Relaxed point defects in SbInSe3 (R3m)

Each is one defect in a periodic cell, named by the atoms that it adds and removes. Nearby atoms may have rearranged, and its site needn't be the most stable one. Unless it was free, the lattice is the bulk crystal's, which may come from another functional.

One Se vacancy (In10Sb10Se29, charge +2), relaxed in r2SCAN+rVV10:
49
Lattice="-10.0059 3.4662 0 -4.0024 -4.6215 -9.4738 -6.0036 -5.7769 9.4738" pbc="T T T"
Se -11.981 -2.339 -8.001
Se -7.97 -2.343 -8.032
Se -12.11 0.062 -5.177
Se -14.005 -3.397 -5.085
Se -9.978 -3.423 -5.069
Se -6.074 -3.444 -5.099
In -8.015 -4.661 -3.767
In -16.04 -4.528 -3.809
In -12.004 -4.534 -3.754
In -5.984 -1.157 -3.752
In -14.066 -1.094 -3.774
In -10.211 -1.108 -3.836
Se -17.982 -5.82 -2.006
Se -9.942 -5.792 -1.966
Se -5.969 -5.83 -1.98
Se -11.94 -2.344 -1.975
Se -3.981 -2.338 -1.992
Se -13.983 -5.513 -1.794
Se -7.758 -2.5 -1.778
Se -10.26 0.955 -1.831
Sb -11.988 -6.957 -0.064
Sb -7.999 -6.925 -0.088
Sb -10.033 -3.492 -0.053
Sb -11.963 0.033 -0.055
Sb -3.98 0.013 -0.1
Sb -16.011 -6.941 -0.047
Sb -14.024 -3.542 -0.049
Sb -6.042 -3.452 -0.036
Sb -7.978 -0.007 -0.015
Se -9.995 -8.142 1.443
Se -1.956 -1.15 1.435
Se -15.974 -4.685 1.472
Se -12.012 -4.694 1.47
Se -7.991 -4.655 1.458
Se -6.016 -1.153 1.462
Se -9.959 -1.138 1.456
Se -10.058 -5.806 4.263
Se -4.058 -2.312 4.31
Se -11.931 -2.212 4.338
Se -6.017 -5.793 4.412
Se -8.062 -2.259 4.487
Se -14.083 -5.749 4.574
In -10.036 -3.58 5.63
In -13.903 -3.333 5.641
In -8.085 -6.908 5.674
In -6.007 -3.456 5.715
Se -8.014 -4.651 7.468
Se -11.95 -4.602 7.455
Sb -15.987 -2.295 9.406

One Se vacancy (In10Sb10Se29, charge -2), loosely relaxed in r2SCAN+rVV10:
49
Lattice="-10.0059 3.4662 0 -4.0024 -4.6215 -9.4738 -6.0036 -5.7769 9.4738" pbc="T T T"
Se -12.042 -2.372 -8.027
Se -7.98 -2.326 -8.013
Se -9.993 -3.451 -5.109
Se -14.023 -3.45 -5.09
Se -6.027 -3.402 -5.081
Se -12.004 -0.016 -5.045
In -11.991 -4.614 -3.774
In -9.915 -1.134 -3.763
In -16.049 -4.555 -3.735
In -7.991 -4.62 -3.728
In -14.053 -1.142 -3.746
In -6.021 -1.104 -3.74
Se -14.013 -5.88 -1.982
Se -18.013 -5.786 -1.959
Se -10 -5.834 -1.995
Se -6.008 -5.818 -2.017
Se -12.02 -2.406 -1.975
Se -3.976 -2.374 -1.979
Se -8.036 -2.3 -2.012
Se -10.032 1.16 -2.015
Sb -8.087 0.047 -0.159
Sb -11.965 -6.957 -0.111
Sb -15.985 -6.882 -0.052
Sb -9.9 -3.454 -0.065
Sb -7.911 -6.934 -0.037
Sb -13.744 -3.276 0.003
Sb -3.96 -0.011 -0.031
Sb -5.762 -3.417 0.14
Sb -12.542 -0.351 0.176
Se -11.921 -4.658 1.411
Se -10.103 -1.212 1.394
Se -2.033 -1.194 1.437
Se -6.036 -1.119 1.423
Se -9.992 -8.112 1.45
Se -16.012 -4.649 1.472
Se -7.881 -4.604 1.477
Se -13.986 -5.718 4.315
Se -8.024 -2.284 4.341
Se -4.048 -2.278 4.328
Se -10.005 -5.723 4.422
Se -5.997 -5.735 4.352
Se -12.104 -2.24 4.369
In -7.984 -6.912 5.725
In -10.064 -3.36 5.709
In -6.016 -3.433 5.696
In -14.055 -3.464 5.766
Se -12.05 -4.649 7.51
Se -7.97 -4.649 7.496
Sb -6.038 -5.805 9.407

One Se vacancy (In10Sb10Se29, charge -1, atomic moments summing to 0.5 μB), relaxed in r2SCAN+rVV10:
49
Lattice="-10.0059 3.4662 0 -4.0024 -4.6215 -9.4738 -6.0036 -5.7769 9.4738" pbc="T T T"
Se -11.999 -2.367 -8.017
Se -7.978 -2.338 -8.022
Se -14.012 -3.447 -5.072
Se -10.002 -3.447 -5.087
Se -6.014 -3.423 -5.1
Se -12.005 0.013 -5.075
In -16.048 -4.584 -3.75
In -11.997 -4.616 -3.764
In -7.998 -4.615 -3.754
In -14.024 -1.123 -3.769
In -6.011 -1.104 -3.781
In -9.963 -1.135 -3.746
Se -10.003 -5.788 -1.994
Se -5.988 -5.81 -1.992
Se -3.948 -2.368 -1.979
Se -7.94 -2.342 -1.968
Se -9.998 1.127 -1.977
Se -18.012 -5.796 -1.947
Se -14.004 -5.771 -1.922
Se -12.004 -2.33 -1.938
Sb -16.004 -6.918 -0.057
Sb -11.979 -6.94 -0.072
Sb -7.97 -6.942 -0.072
Sb -9.978 -3.46 -0.071
Sb -8.043 0.026 -0.114
Sb -5.885 -3.504 -0.017
Sb -13.902 -3.296 -0.025
Sb -12.262 -0.192 0.014
Sb -3.99 -0.029 -0.042
Se -16.022 -4.633 1.431
Se -11.968 -4.612 1.419
Se -7.931 -4.63 1.427
Se -10.059 -1.19 1.402
Se -6.011 -1.209 1.402
Se -2.031 -1.214 1.434
Se -9.992 -8.114 1.454
Se -14.011 -5.741 4.351
Se -10.002 -5.711 4.413
Se -6.003 -5.741 4.377
Se -12.082 -2.261 4.395
Se -8.046 -2.29 4.387
Se -4.049 -2.298 4.362
In -8 -6.903 5.717
In -6.036 -3.442 5.727
In -14.057 -3.468 5.772
In -10.062 -3.38 5.76
Se -12.041 -4.655 7.519
Se -7.965 -4.637 7.529
Sb -6.031 -5.806 9.409

One Sb vacancy (In10Sb9Se30, charge -3), loosely relaxed in r2SCAN+rVV10:
49
Lattice="-10.0059 3.4662 0 -4.0024 -4.6215 -9.4738 -6.0036 -5.7769 9.4738" pbc="T T T"
Se -11.992 -2.313 -8.104
Se -7.925 -2.369 -8.015
Se -14.067 -3.441 -5.096
Se -6.033 -3.423 -5.088
Se -12.074 0.024 -5.078
Se -10.031 -3.398 -5.043
In -16.055 -4.654 -3.677
In -12.062 -4.576 -3.741
In -8.027 -4.593 -3.728
In -14.064 -1.154 -3.728
In -10.036 -1.056 -3.705
In -6.022 -1.115 -3.749
Se -17.983 -5.782 -1.978
Se -13.976 -5.766 -2.007
Se -5.964 -5.77 -1.98
Se -12.009 -2.369 -1.963
Se -7.976 -2.362 -1.985
Se -3.989 -2.341 -1.981
Se -10.003 1.113 -2.004
Se -9.978 -5.782 -1.949
Sb -16.1 -7.004 -0.058
Sb -14.013 -3.476 -0.08
Sb -10.017 -3.441 -0.065
Sb -7.984 0.127 -0.05
Sb -11.899 -7.028 -0.017
Sb -8.116 -7.01 -0.022
Sb -6.019 -3.476 -0.042
Sb -3.886 -0.054 -0.011
Sb -11.99 0.114 -0.031
Se -9.99 -8.105 1.422
Se -16.049 -4.698 1.444
Se -12.013 -4.636 1.437
Se -5.981 -1.167 1.448
Se -1.984 -1.169 1.393
Se -9.993 -1.121 1.447
Se -8.003 -4.61 1.471
Se -14.005 -1.197 1.458
Se -14.03 -5.76 4.366
Se -10.016 -5.735 4.399
Se -5.999 -5.749 4.399
Se -11.972 -2.316 4.41
Se -7.997 -2.263 4.389
Se -4.028 -2.294 4.417
In -8.007 -6.899 5.751
In -9.931 -3.465 5.81
In -13.992 -3.45 5.753
In -6.018 -3.447 5.77
Se -12.035 -4.642 7.483
Se -7.966 -4.642 7.487

One In vacancy (In9Sb10Se30, charge -3), relaxed in r2SCAN+rVV10:
49
Lattice="-10.0059 3.4662 0 -4.0024 -4.6215 -9.4738 -6.0036 -5.7769 9.4738" pbc="T T T"
Se -11.977 -2.345 -7.975
Se -10.031 -3.434 -5.079
Se -14.056 -3.344 -5.056
Se -5.969 -3.461 -5
Se -12.127 0.023 -5.04
In -12.125 -4.514 -3.853
In -10.132 -1.062 -3.86
In -15.96 -4.546 -3.824
In -7.962 -4.549 -3.81
In -6.024 -1.188 -3.822
Se -17.987 -5.81 -1.961
Se -13.992 -5.824 -1.959
Se -9.95 -5.809 -1.966
Se -7.987 -2.322 -1.955
Se -6.039 -5.859 -1.89
Se -11.915 -2.374 -1.919
Se -3.95 -2.259 -1.873
Se -9.96 1.12 -1.95
Sb -10.064 -3.435 -0.171
Sb -7.928 -6.866 -0.137
Sb -14.009 -3.479 -0.119
Sb -6.029 -3.506 -0.13
Sb -3.985 -0.118 -0.126
Sb -12.028 -0.01 -0.128
Sb -8.014 -0.021 -0.052
Sb -15.926 -6.967 -0.009
Sb -11.978 -6.977 -0.014
Se -7.907 -4.675 1.444
Se -15.942 -4.643 1.446
Se -11.975 -4.645 1.433
Se -13.969 -1.204 1.414
Se -9.99 -1.212 1.443
Se -6.01 -1.242 1.443
Se -10.044 -8.152 1.5
Se -13.976 -8.052 1.514
Se -1.989 -1.238 1.462
Se -14.031 -5.706 4.426
Se -10.019 -5.713 4.393
Se -6 -5.713 4.434
Se -12.031 -2.296 4.426
Se -4.045 -2.284 4.403
Se -8.017 -2.294 4.453
In -8.024 -6.967 5.653
In -14.028 -3.423 5.785
In -10.025 -3.446 5.779
In -5.998 -3.427 5.804
Se -11.968 -4.688 7.515
Se -7.986 -4.697 7.529
Sb -15.982 -2.303 9.449

One interstitial Se atom (In10Sb10Se31, charge -2), relaxed in r2SCAN+rVV10:
51
Lattice="-10.0059 3.4662 0 -4.0024 -4.6215 -9.4738 -6.0036 -5.7769 9.4738" pbc="T T T"
Se -12.045 -2.168 -7.882
Se -6.044 -3.45 -6.425
Se -14.02 -3.568 -5.067
Se -10.131 -3.339 -5.095
Se -11.939 0.124 -5
In -6.025 -1.286 -4.806
In -7.856 -4.477 -4.732
In -4.214 -4.491 -4.699
In -16.001 -4.603 -3.565
In -11.965 -4.632 -3.556
In -10.078 -1.188 -3.475
Se -6.035 -3.369 -3.162
Se -13.967 -5.827 -1.866
Se -10.009 -5.78 -1.897
Se -18.102 -5.737 -1.933
Se -12.013 -2.427 -1.889
Se -9.92 1.142 -1.858
Se -5.811 -6.006 -1.744
Se -3.708 -2.194 -1.683
Se -8.254 -2.195 -1.592
Sb -7.874 -6.897 -0.067
Sb -16.08 -6.962 -0.032
Sb -11.955 -6.851 0.011
Sb -5.98 -3.499 -0.003
Sb -11.976 -0.052 -0.02
Sb -3.982 -0.023 -0.026
Sb -19.961 -6.912 0.054
Sb -14.033 -3.545 0.07
Sb -10.039 -3.448 0.062
Sb -8.053 -0.098 0.11
Se -9.823 -8.02 1.444
Se -14.209 -7.915 1.443
Se -16.048 -4.612 1.544
Se -7.874 -4.645 1.505
Se -1.908 -1.379 1.502
Se -13.979 -1.187 1.506
Se -5.956 -1.24 1.545
Se -12.018 -4.783 1.692
Se -9.967 -1.271 1.675
Se -14.219 -5.73 4.436
Se -9.854 -5.719 4.378
Se -3.966 -2.398 4.38
Se -6.014 -5.739 4.52
Se -12.008 -2.298 4.529
Se -8.052 -2.3 4.512
In -7.986 -6.873 5.941
In -13.998 -3.45 5.878
In -10.049 -3.495 5.919
In -6.023 -3.391 5.854
Se -11.98 -4.702 7.632
Se -8.027 -4.613 7.603

One interstitial Sb atom (In10Sb11Se30, charge +5), relaxed in r2SCAN+rVV10:
51
Lattice="-10.0059 3.4662 0 -4.0024 -4.6215 -9.4738 -6.0036 -5.7769 9.4738" pbc="T T T"
Se -12.022 -2.448 -8.177
Sb -5.367 -2.947 -7.141
Se -10.153 -3.525 -5.275
Se -14.066 -3.359 -4.935
Se -12.04 0.043 -4.871
Se -6.078 -3.451 -4.75
In -16.221 -4.571 -3.993
In -12.071 -4.79 -3.948
In -8.329 -4.759 -3.763
In -9.831 -1.422 -3.813
In -6.07 -0.986 -3.606
In -14.006 -1.181 -3.468
Se -18.029 -5.809 -2.173
Se -10.133 -5.844 -2.057
Se -8.008 -2.499 -2.061
Se -6.229 -5.968 -1.978
Se -13.904 -5.879 -1.959
Se -11.83 -1.994 -1.957
Se -4.014 -2.337 -1.927
Se -10.061 1.373 -1.891
Sb -16.146 -6.9 -0.244
Sb -12.212 -6.835 -0.187
Sb -7.926 -6.855 -0.087
Sb -13.953 -3.459 -0.125
Sb -9.949 -3.533 -0.071
Sb -8.003 -0.074 -0.122
Sb -11.931 -0.045 -0.061
Sb -4.068 0.072 -0.126
Sb -5.917 -3.456 -0.046
Se -14.214 -8.007 1.334
Se -15.882 -4.546 1.313
Se -12.075 -4.65 1.418
Se -8.006 -4.672 1.438
Se -13.977 -1.231 1.422
Se -9.963 -1.243 1.419
Se -6.006 -1.186 1.404
Se -1.846 -0.823 1.576
Se -8.761 -8.664 2.397
Se -6.14 -5.77 4.219
Se -8.12 -2.395 4.193
Se -4.151 -2.261 4.18
Se -10.181 -5.806 4.296
Se -12.027 -2.28 4.269
Se -14.095 -5.737 4.421
In -14.112 -3.329 5.526
In -10.082 -3.484 5.595
In -6.109 -3.476 5.557
In -8.117 -6.717 5.691
Se -8.02 -4.637 7.417
Se -11.956 -4.6 7.504
Sb -15.943 -2.345 9.176

One interstitial Sb atom (In10Sb11Se30, charge +3), relaxed in r2SCAN+rVV10:
51
Lattice="-10.0059 3.4662 0 -4.0024 -4.6215 -9.4738 -6.0036 -5.7769 9.4738" pbc="T T T"
Se -12.002 -2.316 -8.063
Se -14.024 -3.458 -5.225
Se -10.023 -3.447 -5.201
Se -11.989 -0.031 -5.127
Se -5.995 -3.447 -4.897
In -16.047 -4.605 -3.949
In -12.035 -4.646 -3.923
In -8.136 -4.656 -3.818
In -13.879 -1.262 -3.746
In -10.087 -1.268 -3.697
In -5.978 -1.192 -3.249
Se -14.014 -5.809 -2.09
Se -10.003 -5.841 -2.093
Se -5.927 -5.79 -2.078
Se -17.958 -5.799 -2.024
Se -11.991 -2.415 -2.012
Se -9.98 1.037 -2.013
Se -8.084 -2.437 -1.921
Se -3.918 -2.409 -1.886
Sb -12.079 -6.961 -0.479
Sb -16.123 -6.871 -0.15
Sb -7.983 -6.892 -0.203
Sb -14.134 -3.442 -0.189
Sb -3.943 -0.122 -0.108
Sb -9.937 -3.514 -0.049
Sb -5.979 -3.502 -0.023
Sb -11.945 -0.104 -0.019
Sb -7.975 -0.009 -0.029
Se -9.911 -8.12 1.245
Se -13.986 -8.11 1.277
Se -12.134 -4.772 1.27
Se -16.052 -4.617 1.382
Se -14.023 -1.252 1.44
Se -5.955 -1.209 1.448
Se -1.945 -1.203 1.424
Se -8.013 -4.712 1.46
Se -9.938 -1.246 1.48
Sb -12.035 -6.981 2.968
Se -6 -5.839 4.346
Se -12.057 -2.351 4.29
Se -8.065 -2.362 4.283
Se -4.052 -2.304 4.28
Se -10.052 -5.854 4.543
Se -13.944 -5.866 4.556
In -6.054 -3.489 5.577
In -7.903 -7.047 5.746
In -10.07 -3.409 5.675
In -13.995 -3.409 5.752
Se -7.991 -4.731 7.391
Se -11.993 -4.608 7.542
Sb -16.017 -2.375 9.311

One interstitial Sb atom (In10Sb11Se30, charge +2, atomic moments summing to 0.6 μB), loosely relaxed in r2SCAN+rVV10:
51
Lattice="-10.0059 3.4662 0 -4.0024 -4.6215 -9.4738 -6.0036 -5.7769 9.4738" pbc="T T T"
Se -12.006 -2.318 -8.078
Se -14.03 -3.48 -5.225
Se -10.039 -3.47 -5.219
Se -12.057 -0.011 -5.159
Se -6.007 -3.441 -4.911
In -12.038 -4.656 -3.908
In -16.037 -4.638 -3.927
In -8.138 -4.649 -3.827
In -13.905 -1.271 -3.756
In -10.113 -1.246 -3.756
In -6.008 -1.185 -3.258
Se -14.033 -5.791 -2.094
Se -10.009 -5.829 -2.112
Se -5.913 -5.762 -2.065
Se -17.964 -5.8 -2.045
Se -11.994 -2.388 -2.018
Se -9.97 1.048 -1.964
Se -8.042 -2.439 -1.886
Se -3.945 -2.393 -1.86
Sb -12.048 -6.971 -0.464
Sb -7.955 -6.904 -0.203
Sb -14.099 -3.424 -0.198
Sb -10.023 3.333 -0.217
Sb -16.112 -6.872 -0.141
Sb -9.949 -3.52 -0.073
Sb -3.96 -0.112 -0.081
Sb -5.988 -3.502 -0.024
Sb -11.953 -0.087 -0.013
Sb -7.97 -0.039 -0.022
Se -9.967 -8.077 1.199
Se -13.987 -8.073 1.286
Se -12.101 -4.758 1.273
Se -16.054 -4.595 1.378
Se -13.983 -1.26 1.448
Se -1.947 -1.198 1.441
Se -8.044 -4.712 1.452
Se -9.943 -1.26 1.471
Se -5.94 -1.204 1.495
Sb -11.948 -6.965 2.96
Se -5.997 -5.844 4.335
Se -12.042 -2.376 4.283
Se -8.061 -2.375 4.291
Se -4.034 -2.315 4.291
Se -13.979 -5.872 4.565
Se -10.042 -5.859 4.57
In -6.044 -3.503 5.585
In -13.995 -3.435 5.732
In -10.064 -3.403 5.701
In -7.89 -7.061 5.757
Se -7.998 -4.733 7.386
Se -11.991 -4.601 7.558

One interstitial In atom (In11Sb10Se30, charge +3), loosely relaxed in r2SCAN+rVV10:
51
Lattice="-10.0059 3.4662 0 -4.0024 -4.6215 -9.4738 -6.0036 -5.7769 9.4738" pbc="T T T"
Se -11.957 -2.359 -7.995
Se -14.046 -3.402 -5.152
Se -6.032 -3.417 -5.179
Se -10.051 -3.384 -5.135
Se -11.995 0.109 -4.87
In -12.06 -4.56 -3.865
In -8.051 -4.579 -3.865
In -16.054 -4.578 -3.846
In -14.127 -1.126 -3.792
In -9.891 -1.174 -3.684
In -6.056 -1.196 -3.749
Se -18.021 -5.839 -2.047
Se -13.949 -5.783 -1.962
Se -10.032 -5.764 -2.017
Se -5.981 -5.803 -2.028
Se -7.954 -2.366 -1.985
Se -11.984 -2.34 -1.98
Se -4.05 -2.385 -1.891
Se -9.897 1.115 -1.883
Sb -8.062 -6.92 -0.426
Sb -16.04 -7.02 -0.123
Sb -12.108 -6.817 -0.083
Sb -13.996 -3.38 -0.111
Sb -10.105 -3.434 -0.108
Sb -5.922 -3.471 -0.016
Sb -7.949 -0.072 0.003
Sb -11.974 -0.005 -0.012
Sb -3.972 0.018 0.001
Sb -9.944 3.398 -0.04
Se -8.038 -4.753 1.349
Se -16.047 -4.64 1.327
Se -9.93 -8.067 1.363
Se -14.036 -8.069 1.456
Se -12.038 -4.569 1.462
Se -13.968 -1.179 1.506
Se -9.977 -1.197 1.48
Se -5.944 -1.209 1.522
Se -1.973 -1.189 1.488
In -7.99 -6.982 2.975
Se -8.055 -2.285 4.331
Se -14.006 -5.762 4.354
Se -11.999 -2.288 4.365
Se -4.079 -2.301 4.355
Se -9.92 -5.805 4.541
Se -6.076 -5.811 4.509
In -13.924 -3.515 5.718
In -6.089 -3.379 5.714
In -9.997 -3.371 5.758
In -7.976 -6.896 6.215
Se -11.947 -4.663 7.476
Se -7.967 -4.567 7.591

One interstitial In atom (In11Sb10Se30, charge +1), relaxed in r2SCAN+rVV10:
51
Lattice="-10.0059 3.4662 0 -4.0024 -4.6215 -9.4738 -6.0036 -5.7769 9.4738" pbc="T T T"
Se -11.958 -2.291 -8.015
Se -10.006 -3.429 -5.164
Se -14.046 -3.432 -5.149
Se -5.991 -3.419 -5.119
Se -12.013 0.037 -4.945
In -12.034 -4.56 -3.873
In -16.035 -4.612 -3.827
In -8.012 -4.59 -3.84
In -14.067 -1.16 -3.741
In -9.934 -1.183 -3.733
In -6.045 -1.178 -3.694
Se -17.985 -5.799 -1.994
Se -13.983 -5.789 -2
Se -9.984 -5.775 -2.025
Se -6.003 -5.815 -2.018
Se -11.946 -2.281 -2.037
Se -7.971 -2.338 -1.999
Se -4.066 -2.34 -1.884
Se -9.965 1.088 -1.881
Sb -8.039 -6.906 -0.359
Sb -13.924 -3.437 -0.161
Sb -15.996 -6.951 -0.135
Sb -12.056 -6.89 -0.095
Sb -10.073 -3.398 -0.129
Sb -6 -3.48 -0.033
Sb -12.019 0.005 -0.006
Sb -7.97 -0.011 0.002
Sb -3.984 0.01 0.002
Se -10.005 -8.113 1.34
Se -15.888 -4.62 1.264
Se -8.094 -4.672 1.37
Se -11.995 -4.599 1.443
Se -13.97 -8.064 1.456
Se -14.05 -1.221 1.482
Se -10.064 -1.194 1.467
Se -5.988 -1.214 1.504
Se -1.968 -1.174 1.493
In -7.943 -6.978 2.952
Se -4.033 -2.3 4.345
Se -14 -5.754 4.388
Se -12.034 -2.327 4.394
Se -8.037 -2.292 4.354
Se -9.985 -5.763 4.562
Se -6.027 -5.773 4.572
In -6.04 -3.374 5.738
In -13.963 -3.517 5.79
In -10.005 -3.39 5.759
In -8.013 -6.922 6.147
Se -12.027 -4.683 7.547
Se -8.006 -4.579 7.591
Sb -15.997 -2.362 9.381

One interstitial In atom (In11Sb10Se30, charge +2, atomic moments summing to 0.6 μB), relaxed in r2SCAN+rVV10:
51
Lattice="-10.0059 3.4662 0 -4.0024 -4.6215 -9.4738 -6.0036 -5.7769 9.4738" pbc="T T T"
Se -11.954 -2.326 -8.007
Se -10.028 -3.4 -5.151
Se -14.042 -3.416 -5.146
Se -6.015 -3.415 -5.147
Se -12.003 0.072 -4.902
In -12.043 -4.561 -3.864
In -8.037 -4.582 -3.853
In -16.046 -4.59 -3.836
In -14.102 -1.14 -3.767
In -9.912 -1.177 -3.697
In -6.053 -1.184 -3.721
Se -18.001 -5.825 -2.026
Se -13.966 -5.788 -1.978
Se -10.016 -5.767 -2.028
Se -5.989 -5.806 -2.03
Se -7.961 -2.353 -1.991
Se -11.962 -2.308 -1.998
Se -4.058 -2.369 -1.883
Se -9.933 1.098 -1.875
Sb -8.051 -6.911 -0.4
Sb -16.022 -6.989 -0.136
Sb -12.083 -6.848 -0.093
Sb -13.971 -3.408 -0.142
Sb -10.088 -3.43 -0.123
Sb -9.964 3.404 -0.069
Sb -5.96 -3.483 -0.022
Sb -11.989 0.004 -0.013
Sb -7.957 -0.046 0.001
Sb -3.971 0.018 -0.002
Se -9.953 -8.088 1.346
Se -15.982 -4.628 1.288
Se -8.061 -4.724 1.363
Se -14.004 -8.061 1.452
Se -12.025 -4.584 1.451
Se -14.007 -1.202 1.489
Se -10.017 -1.203 1.466
Se -5.96 -1.214 1.507
Se -1.965 -1.177 1.489
In -7.975 -6.982 2.973
Se -8.048 -2.29 4.345
Se -4.055 -2.296 4.348
Se -14.006 -5.756 4.373
Se -12.016 -2.304 4.382
Se -6.054 -5.791 4.544
Se -9.954 -5.779 4.56
In -6.064 -3.375 5.723
In -13.942 -3.513 5.755
In -10.004 -3.38 5.766
In -7.993 -6.909 6.188
Se -11.987 -4.675 7.515
Se -7.984 -4.572 7.591

Se in place of one Sb atom (In10Sb9Se31, charge +1), loosely relaxed in r2SCAN+rVV10:
50
Lattice="-10.0059 3.4662 0 -4.0024 -4.6215 -9.4738 -6.0036 -5.7769 9.4738" pbc="T T T"
Se -12.141 -2.259 -8.08
Se -8.016 -2.334 -8.029
Se -14.023 -3.428 -5.065
Se -10.042 -3.414 -5.108
Se -6.032 -3.422 -5.064
Se -12.013 0.05 -5.053
In -12.013 -4.579 -3.757
In -8.045 -4.579 -3.766
In -14.023 -1.112 -3.752
In -16.035 -4.55 -3.746
In -10.03 -1.135 -3.727
In -6.027 -1.117 -3.744
Se -9.984 -5.818 -1.973
Se -11.984 -2.328 -1.953
Se -3.976 -2.346 -1.951
Se -18.049 -5.842 -1.917
Se -13.985 -5.829 -1.931
Se -6.004 -5.824 -1.945
Se -7.991 -2.322 -1.949
Se -9.975 1.187 -1.902
Sb -12.036 -6.958 -0.089
Sb -7.983 -6.951 -0.103
Sb -16.028 -6.916 -0.082
Sb -9.998 -3.495 -0.063
Sb -11.985 -0.006 -0.094
Sb -8.032 -0.011 -0.082
Sb -4.002 0.016 -0.095
Sb -13.992 -3.468 -0.037
Sb -5.996 -3.474 -0.047
Se -9.981 -8.305 1.393
Se -15.994 -4.646 1.449
Se -9.982 -1.21 1.448
Se -1.852 -1.121 1.393
Se -11.986 -4.677 1.465
Se -7.992 -4.688 1.453
Se -13.972 -1.172 1.462
Se -5.979 -1.181 1.451
Se -14.046 -5.73 4.428
Se -10.024 -5.744 4.403
Se -6.041 -5.728 4.398
Se -8.052 -2.285 4.425
Se -4.02 -2.264 4.379
Se -12.06 -2.24 4.419
In -8.025 -6.891 5.741
In -14.056 -3.416 5.726
In -10.073 -3.427 5.719
In -6.024 -3.424 5.717
Se -11.955 -4.658 7.523
Se -7.893 -4.704 7.588
Se -6.009 -5.768 9.429

Se in place of one In atom (In9Sb10Se31, charge +1), loosely relaxed in r2SCAN+rVV10:
50
Lattice="-10.0059 3.4662 0 -4.0024 -4.6215 -9.4738 -6.0036 -5.7769 9.4738" pbc="T T T"
Se -7.947 -2.353 -7.995
Se -11.971 -2.35 -8.029
Se -5.867 -3.514 -5.074
Se -9.974 -3.431 -5.072
Se -14.009 -3.298 -5.083
Se -12.152 -0.07 -5.067
In -16.039 -4.575 -3.718
In -11.982 -4.579 -3.716
In -8.002 -4.627 -3.713
In -10.011 -1.152 -3.697
Se -14.01 -1.148 -3.73
In -6.001 -1.121 -3.705
Se -17.975 -5.816 -1.958
Se -13.975 -5.785 -1.981
Se -9.977 -5.805 -1.952
Se -6.017 -5.818 -1.961
Se -11.979 -2.352 -1.961
Se -7.958 -2.359 -1.986
Se -10.008 1.122 -2.001
Se -3.987 -2.303 -1.943
Sb -16.007 -6.937 -0.065
Sb -12.009 -6.932 -0.071
Sb -8.01 -6.949 -0.068
Sb -13.998 -3.469 -0.055
Sb -9.986 -3.486 -0.052
Sb -5.983 -3.483 -0.074
Sb -11.996 0 -0.069
Sb -7.986 -0.001 -0.067
Sb -3.995 0.006 -0.069
Se -9.992 -8.112 1.443
Se -5.994 -1.178 1.444
Se -16.015 -4.667 1.469
Se -11.995 -4.646 1.46
Se -8.008 -4.644 1.463
Se -13.99 -1.176 1.457
Se -9.98 -1.165 1.462
Se -1.975 -1.183 1.451
Se -14.032 -5.776 4.403
Se -10.03 -5.755 4.395
Se -6.052 -5.78 4.382
Se -4.028 -2.289 4.392
Se -12.012 -2.239 4.389
Se -8.044 -2.24 4.39
In -14.016 -3.432 5.703
In -10.028 -3.433 5.722
In -6.044 -3.443 5.705
In -8.042 -6.906 5.761
Se -11.977 -4.641 7.511
Se -7.973 -4.636 7.509
Sb -6.009 -5.784 9.399

Sb in place of one Se atom (In10Sb11Se29, charge -1), relaxed in r2SCAN+rVV10:
50
Lattice="-10.0059 3.4662 0 -4.0024 -4.6215 -9.4738 -6.0036 -5.7769 9.4738" pbc="T T T"
Se -11.985 -2.344 -8.039
Se -7.994 -2.35 -8.029
Se -8.022 -6.88 -5.054
Se -14.043 -3.441 -5.087
Se -10.029 -3.449 -5.112
Se -6.01 -3.421 -5.074
Se -12.017 0.028 -5.063
In -12.029 -4.573 -3.751
In -9.991 -1.143 -3.759
In -16.023 -4.582 -3.709
In -8.021 -4.558 -3.738
In -14.021 -1.135 -3.73
In -6.026 -1.112 -3.743
Se -13.967 -5.883 -2.004
Se -17.978 -5.795 -1.97
Se -9.989 -5.822 -1.97
Se -6.003 -5.805 -1.973
Se -12.004 -2.342 -1.988
Se -8.066 -2.283 -2.038
Se -3.996 -2.339 -1.968
Se -9.909 1.177 -2.016
Sb -15.999 -6.95 -0.094
Sb -12.003 -6.939 -0.085
Sb -8.008 -6.936 -0.071
Sb -10.002 -3.461 -0.112
Sb -8.003 -0.003 -0.113
Sb -4.009 -0.009 -0.082
Sb -5.961 -3.506 0.018
Sb -14.002 -3.436 -0.008
Sb -12.051 -0.018 0.01
Se -16.008 -4.672 1.443
Se -11.968 -4.66 1.436
Se -8.03 -4.645 1.449
Se -9.965 -1.203 1.431
Se -5.989 -1.167 1.444
Se -9.986 -8.118 1.453
Se -1.969 -1.164 1.457
Sb -14.008 -1.178 1.799
Se -14.012 -5.74 4.349
Se -10.021 -5.741 4.398
Se -6.069 -5.732 4.398
Se -12.033 -2.282 4.424
Se -8.018 -2.264 4.379
In -14.064 -3.456 5.719
In -10.002 -3.433 5.728
In -6.036 -3.424 5.732
In -8.045 -6.922 5.764
Se -11.97 -4.665 7.509
Se -7.969 -4.66 7.512
Sb -16.003 -2.323 9.383
